Relaxed structures: In0.9375Ga0.0625As/AlAs0.5Sb0.5 on GaSb(001)

Each layer is strained to the substrate's lattice, and an alloy is one quasirandom cell.

A superlattice of the two layers (Al24As38GaIn23Sb10), relaxed in r2SCAN:
96
Lattice="8.6394 0 0 0 8.6394 0 0 0 35.1294" pbc="T T T"
In 0.006 4.303 0.625
In 8.618 0.018 0.664
In 4.34 0.081 0.729
In 4.313 4.232 0.688
As 2.143 0.03 2.202
As 6.497 0.022 2.231
As 2.143 4.288 2.198
As 6.496 4.298 2.178
In 2.16 6.478 3.689
In 6.48 6.466 3.698
In 2.138 2.159 3.778
In 6.501 2.174 3.751
As 0 6.475 5.219
As 4.32 6.476 5.216
As 4.338 2.163 5.272
As 8.62 2.163 5.313
In 4.342 4.344 6.777
In 8.617 4.354 6.792
In 4.344 8.614 6.772
In 8.615 8.605 6.786
As 2.163 4.323 8.264
As 2.163 8.636 8.262
As 6.476 4.422 8.357
As 6.476 8.536 8.355
In 2.161 2.162 9.774
In 6.479 2.159 9.782
In 2.161 6.478 9.775
Ga 6.477 6.479 9.781
As 4.417 6.476 11.197
As 8.542 6.476 11.201
As 0.004 2.164 11.293
As 4.317 2.163 11.294
In 4.343 4.348 12.779
In 8.616 4.345 12.784
In 4.329 8.611 12.763
In 8.631 8.615 12.769
As 2.163 4.348 14.29
As 6.476 4.33 14.334
As 2.164 8.611 14.291
As 6.476 8.631 14.286
In 6.464 2.136 15.806
In 2.173 2.162 15.796
In 6.482 6.506 15.838
In 2.159 6.477 15.86
As 8.631 2.144 17.322
As 4.326 2.147 17.372
As 4.336 6.495 17.393
As 8.626 6.493 17.391
Al 4.415 4.318 18.645
Al 8.552 4.289 18.609
Al 4.326 0.003 18.7
Al 8.632 0.028 18.667
As 2.141 0.021 20.006
As 6.496 0.016 20.001
As 6.5 4.3 20.019
Sb 2.147 4.309 20.065
Al 6.565 6.49 21.302
Al 6.492 2.143 21.366
Al 2.055 6.615 21.42
Al 2.153 2.036 21.476
As 4.359 2.109 22.744
As 8.604 2.122 22.748
Sb 4.348 6.509 22.806
As 8.592 6.522 22.759
Al 8.626 4.313 24.027
Al 8.53 0.014 24.137
Al 4.326 4.175 24.142
Al 4.445 0.126 24.252
Sb 2.131 0.039 25.631
As 6.526 0.051 25.625
Sb 2.119 4.274 25.631
Sb 6.515 4.288 25.641
Al 6.49 6.615 27.007
Al 6.597 2.044 27.127
Al 2.159 6.48 27.125
Al 2.025 2.151 27.246
Sb 4.352 2.126 28.613
As 8.588 2.114 28.629
Sb 4.366 6.52 28.619
Sb 8.6 6.508 28.621
Al 8.512 4.197 30.003
Al 8.625 0.108 30.117
Al 4.467 4.316 30.111
Al 4.328 0.011 30.223
Sb 2.132 4.295 31.445
As 2.119 0.044 31.489
As 6.516 0.031 31.507
As 6.529 4.284 31.514
Al 6.604 6.488 32.787
Al 2.023 6.585 32.835
Al 2.157 2.074 32.94
Al 6.49 2.145 32.887
As 4.335 2.137 34.205
As 8.63 2.142 34.212
Sb 4.324 6.495 34.185
As 8.623 6.5 34.232
